Relaxed structures from a DFT study of cyclo[CH2CH2CH2CH2CH2CH2CHCH] adsorbed on Rh(111)

They can include metastable forms and reference structures, such as a clean host or a free molecule. Learned potentials proposed many of the starting structures, and made any amorphous part.

A slab (C8H14Rh64), relaxed in rev-vdW-DF2 with the first 32 atoms held:
86
Lattice="10.7803 0 0 -5.3901 9.336 0 0 0 25" pbc="T T F"
Rh 0 1.556 6
Rh 2.695 1.556 6
Rh 5.39 1.556 6
Rh 8.085 1.556 6
Rh -1.347 3.89 6
Rh 1.347 3.89 6
Rh 4.043 3.89 6
Rh 6.738 3.89 6
Rh -2.695 6.224 6
Rh 0 6.224 6
Rh 2.695 6.224 6
Rh 5.39 6.224 6
Rh -4.043 8.558 6
Rh -1.348 8.558 6
Rh 1.348 8.558 6
Rh 4.043 8.558 6
Rh 1.347 0.778 8.2
Rh 4.043 0.778 8.2
Rh 6.738 0.778 8.2
Rh 9.433 0.778 8.2
Rh 0 3.112 8.2
Rh 2.695 3.112 8.2
Rh 5.39 3.112 8.2
Rh 8.085 3.112 8.2
Rh -1.347 5.446 8.2
Rh 1.347 5.446 8.2
Rh 4.043 5.446 8.2
Rh 6.738 5.446 8.2
Rh -2.695 7.78 8.2
Rh 0 7.78 8.2
Rh 2.695 7.78 8.2
Rh 5.39 7.78 8.2
Rh 2.692 0.011 10.368
Rh 5.381 0.014 10.367
Rh 8.08 0.003 10.363
Rh 10.775 0.003 10.362
Rh 1.347 2.339 10.363
Rh 6.73 2.34 10.357
Rh 9.428 2.339 10.362
Rh 4.037 2.352 10.383
Rh 0.003 4.672 10.361
Rh 2.706 4.662 10.393
Rh 5.372 4.662 10.386
Rh 8.075 4.672 10.361
Rh -1.353 7.006 10.359
Rh 1.349 6.999 10.368
Rh 4.038 7 10.363
Rh 6.728 7 10.365
Rh -0.016 1.558 12.526
Rh 2.678 1.55 12.53
Rh 5.398 1.552 12.524
Rh 8.081 1.562 12.529
Rh -1.355 3.897 12.53
Rh 1.315 3.895 12.523
Rh 6.755 3.893 12.519
Rh -2.699 6.232 12.529
Rh -0.018 6.233 12.527
Rh 5.395 6.241 12.521
Rh 2.675 6.251 12.531
Rh -4.052 8.561 12.531
Rh -1.352 8.555 12.528
Rh 1.338 8.57 12.529
Rh 4.037 8.572 12.529
Rh 4.035 3.903 12.784
H 2.885 1.393 14.835
C 4.15 3.158 14.821
H 5.13 2.662 14.916
C 4.154 4.577 14.855
H 3.034 6.402 14.914
H 5.133 5.067 14.969
H 2.031 4.954 15.109
H 2.058 2.892 15.291
C 3.013 2.353 15.39
C 3.003 5.395 15.389
H 4.09 1.252 16.914
C 3.282 2.001 16.868
C 3.046 5.596 16.917
H 4.053 5.943 17.211
H 2.352 6.419 17.159
H 2.378 1.514 17.271
H 4.659 3.57 17.462
H 1.661 4.017 17.453
C 3.662 3.196 17.753
C 2.661 4.372 17.762
H 3.78 2.813 18.779
H 2.542 4.724 18.799

A slab (C8H14Rh64), relaxed in rev-vdW-DF2 with the first 32 atoms held:
86
Lattice="10.7803 0 0 -5.3901 9.336 0 0 0 25" pbc="T T F"
Rh 0 1.556 6
Rh 2.695 1.556 6
Rh 5.39 1.556 6
Rh 8.085 1.556 6
Rh -1.347 3.89 6
Rh 1.347 3.89 6
Rh 4.043 3.89 6
Rh 6.738 3.89 6
Rh -2.695 6.224 6
Rh 0 6.224 6
Rh 2.695 6.224 6
Rh 5.39 6.224 6
Rh -4.043 8.558 6
Rh -1.348 8.558 6
Rh 1.348 8.558 6
Rh 4.043 8.558 6
Rh 1.347 0.778 8.2
Rh 4.043 0.778 8.2
Rh 6.738 0.778 8.2
Rh 9.433 0.778 8.2
Rh 0 3.112 8.2
Rh 2.695 3.112 8.2
Rh 5.39 3.112 8.2
Rh 8.085 3.112 8.2
Rh -1.347 5.446 8.2
Rh 1.347 5.446 8.2
Rh 4.043 5.446 8.2
Rh 6.738 5.446 8.2
Rh -2.695 7.78 8.2
Rh 0 7.78 8.2
Rh 2.695 7.78 8.2
Rh 5.39 7.78 8.2
Rh 5.377 0.001 10.371
Rh 8.09 0.002 10.365
Rh -1.346 2.331 10.366
Rh 1.343 2.333 10.361
Rh 4.035 2.332 10.363
Rh 6.734 2.337 10.359
Rh -0.006 4.672 10.362
Rh 2.69 4.671 10.361
Rh 5.388 4.675 10.362
Rh 8.077 4.679 10.365
Rh -4.05 7.021 10.385
Rh -1.358 7.008 10.363
Rh 1.341 7.006 10.364
Rh 4.042 7.006 10.359
Rh -5.383 9.333 10.384
Rh -2.716 9.329 10.392
Rh -0.018 1.577 12.527
Rh 2.693 1.583 12.518
Rh 5.391 1.568 12.526
Rh 8.07 1.563 12.531
Rh -1.356 3.898 12.529
Rh 1.341 3.904 12.525
Rh 4.036 3.894 12.535
Rh 6.729 3.89 12.529
Rh -2.699 6.207 12.523
Rh 0 6.222 12.528
Rh 2.686 6.226 12.53
Rh 5.368 6.215 12.517
Rh -1.328 8.566 12.537
Rh 1.349 8.562 12.529
Rh 4.021 8.556 12.525
Rh -4.041 8.562 12.787
C -3.427 8.089 14.813
H -1.263 8.291 14.771
H -0.263 1.364 14.947
H -3.498 6.994 14.92
C -4.65 8.811 14.863
H 5.212 8.219 14.993
H 1.496 1.498 15.096
H 3.257 0.427 15.245
C -2.145 8.667 15.348
C 0.632 0.882 15.399
C -1.93 8.266 16.82
C 0.48 0.949 16.933
H -1.692 7.189 16.867
H 0.122 1.962 17.181
H -1.04 8.801 17.193
H 10.463 0.252 17.25
H 2.555 1.355 17.41
H -3.961 7.876 17.479
C 1.754 0.672 17.746
C -3.127 8.551 17.738
H 1.537 0.962 18.787
H -2.825 8.267 18.759

A slab (C8H14Rh64), relaxed in rev-vdW-DF2 with the first 32 atoms held:
86
Lattice="10.7803 0 0 -5.3901 9.336 0 0 0 25" pbc="T T F"
Rh 0 1.556 6
Rh 2.695 1.556 6
Rh 5.39 1.556 6
Rh 8.085 1.556 6
Rh -1.347 3.89 6
Rh 1.347 3.89 6
Rh 4.043 3.89 6
Rh 6.738 3.89 6
Rh -2.695 6.224 6
Rh 0 6.224 6
Rh 2.695 6.224 6
Rh 5.39 6.224 6
Rh -4.043 8.558 6
Rh -1.348 8.558 6
Rh 1.348 8.558 6
Rh 4.043 8.558 6
Rh 1.347 0.778 8.2
Rh 4.043 0.778 8.2
Rh 6.738 0.778 8.2
Rh 9.433 0.778 8.2
Rh 0 3.112 8.2
Rh 2.695 3.112 8.2
Rh 5.39 3.112 8.2
Rh 8.085 3.112 8.2
Rh -1.347 5.446 8.2
Rh 1.347 5.446 8.2
Rh 4.043 5.446 8.2
Rh 6.738 5.446 8.2
Rh -2.695 7.78 8.2
Rh 0 7.78 8.2
Rh 2.695 7.78 8.2
Rh 5.39 7.78 8.2
Rh 5.38 0.004 10.362
Rh 8.088 0.004 10.361
Rh -1.344 2.33 10.369
Rh 1.344 2.332 10.363
Rh 4.032 2.331 10.365
Rh 6.733 2.338 10.357
Rh -0.006 4.671 10.362
Rh 2.689 4.671 10.361
Rh 5.388 4.679 10.365
Rh 8.077 4.681 10.365
Rh -4.048 7.023 10.385
Rh -1.356 7.008 10.356
Rh 1.342 7.007 10.362
Rh 4.042 7.008 10.363
Rh -5.379 9.33 10.394
Rh -2.714 9.329 10.387
Rh -0.024 1.577 12.538
Rh 2.703 1.573 12.519
Rh 5.386 1.565 12.529
Rh 8.062 1.568 12.524
Rh -1.36 3.904 12.528
Rh 1.342 3.905 12.527
Rh 4.034 3.895 12.532
Rh 6.731 3.89 12.527
Rh -2.687 6.22 12.521
Rh -0.004 6.228 12.53
Rh 2.679 6.224 12.527
Rh 5.372 6.222 12.523
Rh -1.331 8.559 12.52
Rh 1.337 8.564 12.528
Rh 4.009 8.557 12.528
Rh -4.044 8.565 12.81
H -0.005 1.65 14.599
C 1.386 0.005 14.857
H 2.327 0.577 14.901
C -3.825 7.93 14.891
H 4.972 7.042 15.017
H -2.776 7.613 14.989
H 4.035 8.737 14.954
H 6.317 5.902 15.06
C 0.219 0.834 15.35
C 5.987 6.895 15.418
C 9.691 0.148 15.73
H 8.881 0.894 15.674
H 0.587 1.435 16.207
C 5.921 6.851 16.957
C 4.291 8.865 17.144
H 5.168 6.094 17.236
H 3.448 8.155 17.217
H 6.888 6.489 17.348
H -4.351 8.881 17.505
C 5.581 8.185 17.622
H 9.454 0.341 17.856
H 5.494 8.012 18.707
